Relaxed point defects in MgZrO3 (R3c)

Each is one defect in a periodic cell, named by the atoms that it adds and removes. Nearby atoms may have rearranged, and its site needn't be the most stable one. Unless it was free, the lattice is the bulk crystal's, which may come from another functional.

Ti in place of one Zr atom (Mg38O114TiZr37), relaxed in r2SCAN:
190
Lattice="7.932 10.6856 4.7455 13.22 -1.5265 -4.7455 -5.288 12.2121 -4.7455" pbc="T T T"
Mg 7.931 10.684 -9.418
O 8.675 9.313 -7.935
O 6.373 10.728 -7.934
O 8.748 12.013 -7.932
Mg 5.331 9.194 -7.108
Mg 10.524 9.177 -7.108
Mg 7.942 13.686 -7.108
Zr 10.577 6.107 -6.475
Zr 2.644 10.684 -6.475
Ti 7.932 10.688 -6.47
Zr 10.574 15.265 -6.475
O 12.426 3.198 -5.61
O 9.525 4.586 -5.612
O 7.137 5.976 -5.617
O 12.42 5.959 -5.609
O 4.533 7.791 -5.603
O 9.786 7.775 -5.603
O 1.594 9.162 -5.609
O 12.137 9.189 -5.604
O 6.953 9.286 -5.632
O -0.8 10.536 -5.61
O 4.484 10.536 -5.602
O 9.632 10.539 -5.631
O 7.208 12.231 -5.631
O 1.852 12.355 -5.612
O 12.407 12.351 -5.616
O 4.25 13.728 -5.617
O 9.524 13.746 -5.603
O 7.124 15.075 -5.603
O 12.417 15.115 -5.612
O 9.781 16.935 -5.609
O 12.168 18.322 -5.61
Mg 7.935 7.665 -4.757
Mg 5.313 12.193 -4.755
Mg 10.546 12.199 -4.756
Mg 10.575 3.052 -4.743
Mg 2.656 7.639 -4.74
Mg 13.208 7.64 -4.741
Mg -0.002 12.213 -4.742
Mg 7.931 16.778 -4.741
Mg 13.221 16.792 -4.743
Zr 10.587 -0.007 -4.082
Zr 7.933 4.589 -4.103
Zr 13.223 4.572 -4.096
Zr -0.008 9.159 -4.096
Zr 5.292 9.175 -4.098
Zr 10.56 9.154 -4.098
Zr -2.657 13.731 -4.082
Zr 2.651 13.733 -4.103
Zr 7.944 13.729 -4.098
Zr 13.21 13.734 -4.103
Zr 10.58 18.325 -4.096
Zr 15.865 18.332 -4.082
O 6.346 7.648 -3.255
O 11.355 10.831 -3.256
O 6.094 13.577 -3.256
O 8.731 -0.15 -3.236
O 6.08 1.67 -3.242
O 11.375 1.667 -3.23
O 14.264 3.044 -3.235
O 3.694 3.06 -3.236
O 8.984 3.061 -3.24
O 6.091 4.433 -3.241
O 11.378 4.429 -3.237
O 14.007 6.25 -3.234
O 3.439 6.256 -3.24
O 8.728 6.253 -3.236
O 1.053 7.642 -3.234
O 11.612 7.646 -3.233
O -1.853 9.022 -3.235
O 3.459 9.017 -3.233
O 8.73 9.008 -3.227
O 14.013 9.009 -3.24
O 0.791 10.829 -3.236
O 6.08 10.833 -3.227
O 16.654 10.828 -3.236
O -1.6 12.212 -3.23
O 3.696 12.212 -3.236
O 8.985 12.215 -3.227
O 14.266 12.218 -3.241
O 0.803 13.586 -3.24
O 11.371 13.591 -3.236
O 16.665 13.59 -3.242
O -1.852 15.41 -3.236
O 3.437 15.405 -3.241
O 8.725 15.393 -3.233
O 14.009 15.408 -3.24
O 1.049 16.796 -3.242
O 6.343 16.79 -3.24
O 11.627 16.798 -3.236
O 16.916 16.795 -3.236
O 3.446 18.167 -3.236
O 8.736 18.164 -3.234
O 14.02 18.176 -3.23
O 11.384 19.991 -3.235
Mg 7.933 1.526 -2.373
Mg 0.002 6.106 -2.366
Mg 5.291 6.11 -2.375
Mg 10.576 6.103 -2.364
Mg 15.862 6.107 -2.366
Mg 2.642 10.687 -2.365
Mg 7.931 10.685 -2.37
Mg 13.214 10.686 -2.375
Mg -0.002 15.263 -2.373
Mg 5.29 15.259 -2.376
Mg 10.579 15.267 -2.364
Mg 15.863 15.266 -2.373
Mg 7.931 19.843 -2.366
Zr -0.005 3.048 -1.722
Zr 10.576 3.048 -1.729
Zr 5.289 3.051 -1.726
Zr 2.644 7.632 -1.723
Zr 7.934 7.632 -1.726
Zr 13.22 7.633 -1.723
Zr 18.513 7.631 -1.723
Zr -0.005 12.214 -1.729
Zr 5.287 12.21 -1.726
Zr 10.574 12.214 -1.726
Zr 15.864 12.215 -1.726
Zr 2.641 16.79 -1.727
Zr 7.931 16.792 -1.723
Zr 13.224 16.794 -1.729
Zr 5.286 21.377 -1.722
O 4.237 1.533 -0.862
O 1.834 2.897 -0.852
O 7.137 2.9 -0.869
O 4.495 4.723 -0.867
O 9.786 4.72 -0.863
O 1.596 6.108 -0.863
O 6.88 6.109 -0.87
O 12.173 6.104 -0.866
O 4.49 7.486 -0.868
O 9.776 7.481 -0.862
O 15.063 7.487 -0.863
O 1.843 9.303 -0.865
O 7.139 9.302 -0.862
O 12.423 9.304 -0.868
O 17.724 9.299 -0.853
O 4.234 10.69 -0.862
O 9.526 10.69 -0.862
O 14.813 10.691 -0.867
O 1.839 12.062 -0.863
O 7.13 12.064 -0.862
O 12.421 12.063 -0.87
O 17.705 12.063 -0.863
O 4.494 13.884 -0.87
O 9.785 13.885 -0.862
O 15.071 13.89 -0.869
O 1.586 15.266 -0.869
O 6.882 15.265 -0.868
O 12.17 15.274 -0.864
O 4.486 16.642 -0.867
O 9.778 16.65 -0.865
O 1.852 18.46 -0.863
O 7.135 18.461 -0.863
O 4.236 19.858 -0.854
O 1.848 0.139 -0.849
O 20.107 10.69 -0.849
O 1.84 21.226 -0.85
Mg 2.645 4.573 0.005
Mg 7.933 4.576 0.003
Mg 5.287 9.16 0.008
Mg 10.574 9.158 0.008
Mg 15.868 9.164 0.005
Mg 2.641 13.739 0.003
Mg 7.933 13.738 0.008
Mg 13.222 13.741 0.003
Mg 5.282 18.319 0.005
Zr 5.287 6.106 0.643
Zr 10.577 6.102 0.648
Zr 2.64 10.685 0.648
Zr 7.932 10.685 0.65
Zr 13.219 10.685 0.644
Zr 5.288 15.265 0.643
Zr 10.577 15.268 0.648
O 3.441 5.959 1.504
O 6.083 7.775 1.51
O 11.368 7.774 1.51
O 3.692 9.165 1.51
O 8.982 9.162 1.512
O 14.27 9.159 1.504
O 6.087 10.538 1.511
O 11.376 10.54 1.511
O 8.726 12.357 1.511
O 6.335 13.741 1.511
O 8.735 15.117 1.51
O 6.084 16.937 1.504
Mg 7.934 7.63 2.386
Mg 5.285 12.21 2.386
Mg 10.575 12.214 2.386

Ti in place of one Zr atom (Mg38O114TiZr37, charge +2), relaxed in r2SCAN:
190
Lattice="7.932 10.6856 4.7455 13.22 -1.5265 -4.7455 -5.288 12.2121 -4.7455" pbc="T T T"
O 8.604 9.34 -7.973
O 6.367 10.736 -7.95
O 9.081 11.917 -7.488
Mg 10.499 9.194 -7.214
Mg 5.231 9.13 -7.117
Mg 7.94 13.776 -6.994
Zr 10.577 6.155 -6.472
Zr 2.638 10.683 -6.477
Ti 7.613 10.663 -6.539
Zr 10.592 15.297 -6.471
O 9.559 11.134 -6.292
O 7.122 12.237 -5.652
O 12.431 3.206 -5.605
O 9.537 4.624 -5.606
O 7.145 5.986 -5.61
O 12.407 5.979 -5.595
O 4.523 7.789 -5.605
O 9.775 7.922 -5.633
O 1.596 9.163 -5.606
O 12.068 9.24 -5.591
O 6.925 9.252 -5.621
O -0.788 10.531 -5.618
O 4.492 10.52 -5.623
O 1.868 12.357 -5.617
O 12.415 12.371 -5.625
O 4.237 13.729 -5.612
O 9.498 13.838 -5.561
O 7.103 15.078 -5.573
O 12.425 15.125 -5.604
O 9.77 16.949 -5.609
O 12.161 18.316 -5.616
Mg 10.576 12.329 -4.75
Mg 10.587 3.093 -4.744
Mg 2.644 7.629 -4.743
Mg 13.243 7.632 -4.749
Mg 7.938 7.673 -4.746
Mg 0.06 12.167 -4.75
Mg 5.271 12.198 -4.73
Mg 7.924 16.78 -4.725
Mg 13.215 16.799 -4.738
Zr -2.45 13.75 -4.186
Zr 10.553 0.064 -4.124
Zr 7.948 4.6 -4.109
Zr 13.226 4.573 -4.084
Zr -0.001 9.153 -4.093
Zr 5.25 9.171 -4.072
Zr 2.65 13.748 -4.096
Zr 7.924 13.751 -4.052
Zr 13.234 13.752 -4.096
Zr 10.572 18.309 -4.094
Zr 15.843 18.307 -4.088
Zr 10.646 9.033 -4.001
O 6.084 1.677 -3.263
O 8.995 3.056 -3.251
O 8.752 6.275 -3.255
O 6.354 7.661 -3.262
O 8.747 9.043 -3.28
O 13.985 9 -3.258
O 11.321 10.827 -3.327
O -1.552 12.183 -3.284
O 8.989 12.194 -3.291
O 8.739 -0.144 -3.243
O 11.418 1.655 -3.213
O 14.267 3.03 -3.227
O 3.695 3.058 -3.235
O 6.094 4.449 -3.248
O 11.385 4.415 -3.222
O 14.014 6.25 -3.227
O 3.438 6.261 -3.244
O 1.047 7.634 -3.231
O 11.634 7.559 -3.212
O -1.859 9.036 -3.239
O 3.432 9.019 -3.231
O 0.795 10.821 -3.223
O 6.066 10.831 -3.235
O 16.653 10.831 -3.231
O 3.687 12.219 -3.233
O 14.273 12.219 -3.236
O 0.796 13.594 -3.244
O 6.074 13.584 -3.241
O 11.38 13.597 -3.244
O 16.669 13.592 -3.23
O -1.824 15.422 -3.239
O 3.44 15.415 -3.234
O 8.714 15.397 -3.207
O 14.023 15.419 -3.231
O 1.057 16.808 -3.242
O 6.339 16.795 -3.224
O 11.627 16.798 -3.229
O 16.917 16.815 -3.217
O 3.447 18.18 -3.229
O 8.731 18.164 -3.231
O 14.001 18.181 -3.228
O 11.364 19.995 -3.248
Mg 7.928 1.525 -2.372
Mg -0.008 6.11 -2.357
Mg 5.289 6.132 -2.381
Mg 15.866 6.111 -2.373
Mg 2.637 10.693 -2.358
Mg 7.926 10.688 -2.392
Mg 13.207 10.686 -2.394
Mg 0.021 15.282 -2.357
Mg 5.285 15.267 -2.355
Mg 10.579 15.268 -2.361
Mg 15.878 15.272 -2.366
Mg 7.934 19.844 -2.366
Mg 10.572 6.061 -2.325
Zr 5.324 3.093 -1.764
Zr 10.557 3.043 -1.72
Zr -0.003 3.056 -1.719
Zr 2.636 7.628 -1.72
Zr 7.938 7.638 -1.733
Zr 13.252 7.618 -1.692
Zr 18.487 7.624 -1.744
Zr -0.004 12.228 -1.732
Zr 5.282 12.214 -1.715
Zr 10.566 12.213 -1.742
Zr 15.857 12.217 -1.732
Zr 2.649 16.8 -1.722
Zr 7.926 16.799 -1.706
Zr 13.227 16.782 -1.719
Zr 5.299 21.372 -1.726
O 4.294 1.514 -0.883
O 7.145 2.913 -0.878
O 4.493 4.725 -0.874
O 9.785 4.722 -0.858
O 1.587 6.11 -0.854
O 6.886 6.119 -0.881
O 4.49 7.489 -0.88
O 9.78 7.487 -0.872
O 15.085 7.495 -0.864
O 1.843 9.309 -0.869
O 7.141 9.308 -0.881
O 12.413 9.302 -0.894
O 17.748 9.315 -0.855
O 4.224 10.695 -0.859
O 9.529 10.688 -0.881
O 14.819 10.685 -0.874
O 1.828 12.068 -0.858
O 7.139 12.073 -0.877
O 12.414 12.052 -0.898
O 17.731 12.076 -0.861
O 4.501 13.889 -0.853
O 9.782 13.872 -0.869
O 15.084 13.899 -0.869
O 1.593 15.273 -0.863
O 12.171 15.266 -0.864
O 9.779 16.641 -0.861
O 1.848 18.461 -0.854
O 7.132 18.468 -0.854
O 1.815 21.191 -0.879
O 1.857 0.151 -0.812
O 1.835 2.872 -0.806
O 12.176 6.104 -0.85
O 20.168 10.682 -0.784
O 6.882 15.273 -0.844
O 4.488 16.65 -0.849
O 4.233 19.877 -0.844
Mg 2.635 22.792 -0.058
Mg 2.643 4.588 0.011
Mg 7.933 4.589 0.013
Mg 5.286 9.163 -0.008
Mg 10.573 9.161 0.008
Mg 15.88 9.164 0.005
Mg 2.648 13.745 0.002
Mg 7.934 13.739 0.013
Mg 13.222 13.731 -0.019
Mg 5.28 18.331 0.009
Zr 5.289 6.11 0.638
Zr 2.633 10.692 0.648
Zr 7.93 10.686 0.631
Zr 13.223 10.684 0.632
Zr 10.577 15.272 0.648
Zr 10.58 6.107 0.663
Zr 5.293 15.276 0.659
O 3.437 5.967 1.499
O 6.076 7.782 1.494
O 11.369 7.783 1.514
O 3.686 9.169 1.503
O 8.984 9.179 1.518
O 14.271 9.165 1.501
O 6.092 10.542 1.504
O 11.379 10.542 1.507
O 8.718 12.355 1.517
O 6.341 13.743 1.535
O 8.743 15.112 1.528
O 6.067 16.961 1.536
Mg 10.569 12.212 2.334
Mg 7.925 7.642 2.378
Mg 5.286 12.203 2.361

La in place of one Zr atom (LaMg16O48Zr15, charge +1), loosely relaxed in r2SCAN:
80
Lattice="-5.288 -9.1591 0 -10.576 0 0 -5.288 -3.053 -9.491" pbc="T T T"
Mg -18.509 -7.682 -9.47
Mg -13.198 -7.653 -9.472
Mg -15.876 -3.159 -9.433
Zr -15.873 -6.133 -8.864
Zr -10.54 -6.129 -8.87
Zr -18.348 -10.729 -8.784
Zr -13.188 -10.696 -8.78
O -11.994 -3.183 -8.098
O -17.687 -9.007 -7.967
O -14.828 -7.632 -7.966
O -9.524 -7.636 -7.986
O -12.395 -6.3 -8.014
O -7.158 -6.266 -8.033
O -15.038 -4.486 -8.05
O -9.741 -4.475 -8.004
O -6.881 -3.073 -7.973
O -15.037 -10.833 -7.949
O -12.432 -8.998 -7.936
O -9.678 -10.729 -7.737
Mg -13.164 -4.628 -7.306
Mg -15.862 -9.163 -7.072
Mg -7.952 -4.612 -7.139
Mg -10.622 -9.019 -6.974
O -19.171 -11.279 -6.813
Zr -13.268 -7.594 -6.462
Zr -7.92 -7.542 -6.459
Zr -10.537 -3.072 -6.489
La -5.385 -3.169 -6.068
O -16.629 -10.574 -5.603
O -11.498 -10.297 -5.552
O -14.29 -9.11 -5.573
O -16.681 -7.847 -5.566
O -11.467 -7.676 -5.551
O -8.884 -5.957 -5.63
O -14.067 -5.795 -5.647
O -6.559 -4.972 -5.589
O -11.787 -4.484 -5.61
O -8.692 -3.212 -5.622
O -9.035 -8.962 -5.536
Mg -7.898 -10.441 -4.781
Mg -13.27 -10.667 -4.709
Mg -15.888 -6.197 -4.681
Mg -10.607 -6.104 -4.714
Zr -15.841 -9.173 -4.069
Zr -10.649 -9.128 -4.053
Zr -7.976 -4.665 -4.08
Zr -13.15 -4.715 -3.986
O -4.513 -4.692 -3.351
O -4.242 -1.593 -3.411
O -9.864 -4.753 -3.26
O -7.116 -2.954 -3.322
O -12.472 -2.923 -3.329
O -7.127 -9.312 -3.228
O -15.057 -7.484 -3.217
O -9.8 -7.471 -3.18
O -12.201 -6.188 -3.169
O -9.518 -1.551 -3.225
O -12.464 -9.308 -3.146
O -6.905 -6.15 -3.149
Mg -10.594 -3.074 -2.388
Mg -5.297 -3.078 -2.387
Mg -13.251 -7.681 -2.26
Mg -7.945 -7.673 -2.327
Zr -2.647 -1.572 -1.762
Zr -10.526 -6.123 -1.676
Zr -5.299 -6.137 -1.684
Zr -7.932 -1.557 -1.705
O -8.688 -9.049 -0.882
O -11.397 -4.456 -0.897
O -6.075 -4.453 -0.879
O -8.981 -3.111 -0.895
O -3.691 -3.105 -0.922
O -11.393 -1.713 -0.915
O -6.049 -1.714 -0.933
O -13.995 -9.061 -0.768
O -11.581 -7.646 -0.815
O -6.261 -7.645 -0.757
O -14.028 -6.318 -0.816
O -8.698 -6.282 -0.828
Mg -5.224 -0.059 -0.022

La in place of one Zr atom (LaMg16O48Zr15, charge +3), loosely relaxed in r2SCAN:
80
Lattice="-5.288 -9.1591 0 -10.576 0 0 -5.288 -3.053 -9.491" pbc="T T T"
Zr -18.434 -10.616 -8.956
Zr -13.26 -10.663 -8.882
Zr -10.579 -6.013 -8.879
Zr -15.83 -6.05 -8.816
O -9.763 -10.541 -8.272
O -14.977 -4.369 -8.064
O -12.191 -3.027 -8.055
O -15.087 -10.818 -8.001
O -17.676 -8.965 -8.004
O -12.426 -9.049 -7.951
O -14.79 -7.608 -7.991
O -9.415 -7.473 -8.036
O -12.374 -6.295 -7.971
O -9.795 -4.366 -8.019
O -6.932 -2.993 -8.017
O -7.03 -6.151 -7.814
Mg -10.54 -8.882 -7.359
Mg -7.996 -4.476 -7.161
Mg -15.83 -9.156 -7.129
Mg -13.168 -4.607 -7.131
Zr -7.873 -7.677 -6.523
Zr -13.274 -7.626 -6.482
Zr -10.658 -3.041 -6.493
La -5.033 -2.705 -6.534
O -9.128 -9.291 -5.702
O -11.576 -4.656 -5.677
O -16.641 -10.485 -5.615
O -14.299 -9.156 -5.617
O -11.391 -7.969 -5.626
O -16.664 -7.717 -5.583
O -8.781 -6.03 -5.632
O -14.028 -5.944 -5.624
O -13.695 -3.215 -5.6
O -8.828 -3.279 -5.545
O -6.441 -4.356 -5.294
Mg -10.721 -6.201 -4.855
Mg -8.229 -1.565 -4.714
Mg -13.155 -1.526 -4.701
Mg -15.797 -6.1 -4.636
O -6.396 -3.042 -4.526
Zr -15.91 -9.113 -4.094
Zr -8.239 -4.912 -4.068
Zr -13.155 -4.553 -4.097
Zr -10.442 -9.02 -3.996
O -12.346 -9.53 -3.397
O -7.186 -9.275 -3.281
O -9.66 -7.35 -3.302
O -12.122 -6.183 -3.328
O -4.257 -1.538 -3.32
O -15.055 -7.485 -3.245
O -6.868 -6.114 -3.233
O -9.949 -4.662 -3.188
O -4.437 -4.732 -3.244
O -7.067 -3.2 -3.239
O -12.409 -2.878 -3.194
O -9.523 -1.487 -3.206
Mg -13.209 -7.615 -2.464
Mg -7.888 -7.61 -2.32
Mg -5.153 -3.08 -2.318
Mg -10.588 -2.98 -2.315
Zr -5.235 -6.105 -1.697
Zr -10.621 -6.039 -1.695
Zr -2.614 -1.484 -1.725
Zr -7.953 -1.422 -1.676
O -11.613 -7.682 -0.989
O -13.905 -6.177 -0.973
O -8.76 -8.973 -0.937
O -14.025 -8.944 -0.94
O -6.362 -7.61 -0.912
O -8.755 -6.196 -0.903
O -8.918 -3.02 -0.914
O -3.669 -2.983 -0.874
O -6.078 -1.666 -0.929
O -11.364 -1.64 -0.855
O -11.36 -4.381 -0.809
O -6.027 -4.436 -0.848
Mg -5.307 -9.102 -0.057
Mg -10.56 -9.139 -0.021
Mg -7.906 -4.559 -0.015
Mg -2.643 -4.507 -0.042

La in place of one Zr atom (LaMg16O48Zr15, atomic moments summing to 0.9 μB), loosely relaxed in r2SCAN:
80
Lattice="-5.288 -9.1591 0 -10.576 0 0 -5.288 -3.053 -9.491" pbc="T T T"
Mg -15.865 -12.206 -9.475
Mg -13.22 -7.636 -9.482
Mg -7.928 -7.629 -9.48
Mg -5.292 -3.047 -9.408
Zr -18.51 -10.681 -8.831
Zr -13.227 -10.691 -8.834
Zr -15.862 -6.103 -8.824
Zr -10.578 -6.098 -8.848
O -15.061 -10.83 -7.963
O -9.777 -10.748 -8.042
O -17.712 -9.022 -7.962
O -12.44 -8.98 -8.011
O -14.825 -7.626 -7.959
O -9.521 -7.612 -7.994
O -12.417 -6.253 -7.986
O -7.146 -6.281 -7.998
O -15.021 -4.453 -8.017
O -9.784 -4.438 -7.992
O -6.95 -3.08 -8.039
O -12.147 -3.05 -7.988
Mg -10.583 -9.109 -7.155
Mg -15.868 -9.166 -7.088
Mg -13.192 -4.583 -7.113
Mg -7.945 -4.608 -7.13
Zr -13.228 -7.636 -6.471
Zr -7.933 -7.639 -6.465
Zr -10.568 -3.069 -6.46
La -5.318 -3.012 -6.184
O -16.617 -10.556 -5.573
O -11.579 -10.205 -5.644
O -9 -9.183 -5.614
O -14.3 -9.118 -5.577
O -16.69 -7.83 -5.574
O -11.357 -7.726 -5.614
O -14.015 -5.964 -5.604
O -8.774 -5.988 -5.61
O -6.461 -4.866 -5.605
O -11.559 -4.623 -5.602
O -13.722 -3.232 -5.601
O -8.699 -3.204 -5.615
Mg -18.459 -10.667 -4.711
Mg -13.297 -10.657 -4.701
Mg -15.852 -6.18 -4.707
Mg -10.564 -6.099 -4.695
Zr -15.875 -9.161 -4.066
Zr -10.575 -9.109 -4.062
Zr -13.181 -4.583 -4.081
Zr -7.929 -4.619 -4.087
O -4.495 -4.71 -3.288
O -7.093 -2.904 -3.317
O -4.265 -1.559 -3.321
O -12.418 -9.288 -3.195
O -7.152 -9.315 -3.226
O -15.067 -7.487 -3.221
O -9.761 -7.467 -3.229
O -12.145 -6.125 -3.23
O -6.888 -6.121 -3.182
O -9.778 -4.727 -3.223
O -12.409 -2.914 -3.186
O -9.517 -1.529 -3.222
Mg -5.284 -3.059 -2.358
Mg -13.217 -7.62 -2.341
Mg -7.934 -7.637 -2.335
Mg -10.562 -3.059 -2.339
Zr -10.578 -6.101 -1.697
Zr -5.295 -6.113 -1.706
Zr -7.929 -1.512 -1.709
Zr -2.629 -1.53 -1.704
O -14.015 -9.023 -0.853
O -8.748 -9.015 -0.888
O -11.621 -7.627 -0.859
O -6.335 -7.631 -0.857
O -8.735 -6.254 -0.859
O -14.005 -6.238 -0.884
O -11.366 -4.432 -0.855
O -6.083 -4.426 -0.876
O -8.973 -3.056 -0.871
O -3.699 -3.05 -0.878
O -11.376 -1.668 -0.853
O -6.081 -1.673 -0.877

La in place of one Zr atom (LaMg16O48Zr15, charge +2, atomic moments summing to 0.9 μB), loosely relaxed in r2SCAN:
80
Lattice="-5.288 -9.1591 0 -10.576 0 0 -5.288 -3.053 -9.491" pbc="T T T"
Mg -18.516 -7.676 -9.477
Mg -13.197 -7.648 -9.468
Mg -15.887 -3.154 -9.416
Zr -15.871 -6.141 -8.857
Zr -10.554 -6.132 -8.88
Zr -18.365 -10.741 -8.77
Zr -13.197 -10.686 -8.789
O -12.009 -3.179 -8.076
O -17.687 -9.022 -7.957
O -14.826 -7.637 -7.959
O -9.519 -7.626 -7.983
O -12.4 -6.296 -8.008
O -7.159 -6.278 -8.036
O -15.07 -4.481 -8.003
O -9.762 -4.481 -8
O -6.899 -3.072 -7.966
O -15.038 -10.841 -7.946
O -12.428 -8.997 -7.934
O -9.704 -10.764 -7.722
Mg -13.175 -4.627 -7.28
Mg -7.972 -4.618 -7.184
Mg -15.85 -9.175 -7.07
Mg -10.607 -9.006 -6.993
O -19.222 -11.317 -6.787
Zr -13.266 -7.596 -6.466
Zr -7.893 -7.591 -6.482
Zr -10.539 -3.071 -6.485
La -5.454 -3.155 -6.065
O -16.627 -10.574 -5.594
O -11.501 -10.269 -5.581
O -14.282 -9.115 -5.568
O -16.665 -7.849 -5.568
O -11.438 -7.685 -5.554
O -8.817 -5.955 -5.612
O -14.058 -5.805 -5.642
O -6.57 -5.025 -5.631
O -11.769 -4.494 -5.595
O -8.67 -3.229 -5.618
O -9.03 -8.972 -5.538
Mg -7.897 -10.46 -4.772
Mg -13.284 -10.665 -4.696
Mg -15.862 -6.215 -4.669
Mg -10.6 -6.093 -4.706
Zr -15.845 -9.18 -4.058
Zr -10.612 -9.096 -4.023
Zr -13.149 -4.709 -3.983
Zr -8.009 -4.644 -4.018
O -4.524 -4.689 -3.374
O -7.087 -2.95 -3.361
O -4.251 -1.591 -3.423
O -12.476 -2.917 -3.322
O -12.446 -9.309 -3.153
O -7.13 -9.31 -3.227
O -15.056 -7.489 -3.207
O -9.784 -7.449 -3.179
O -12.189 -6.186 -3.165
O -6.902 -6.136 -3.161
O -9.869 -4.742 -3.242
O -9.507 -1.556 -3.22
Mg -10.603 -3.06 -2.372
Mg -5.287 -3.076 -2.388
Mg -13.247 -7.677 -2.261
Mg -7.935 -7.667 -2.323
Zr -2.645 -1.566 -1.752
Zr -5.298 -6.141 -1.674
Zr -7.932 -1.544 -1.69
Zr -10.54 -6.128 -1.648
O -8.696 -9.043 -0.883
O -11.398 -4.456 -0.888
O -6.081 -4.451 -0.89
O -8.98 -3.1 -0.886
O -3.693 -3.101 -0.926
O -11.396 -1.711 -0.899
O -6.051 -1.71 -0.933
O -14.002 -9.069 -0.755
O -11.594 -7.652 -0.802
O -6.265 -7.644 -0.756
O -14.029 -6.321 -0.807
O -8.699 -6.272 -0.829
Mg -5.227 -0.062 -0.012
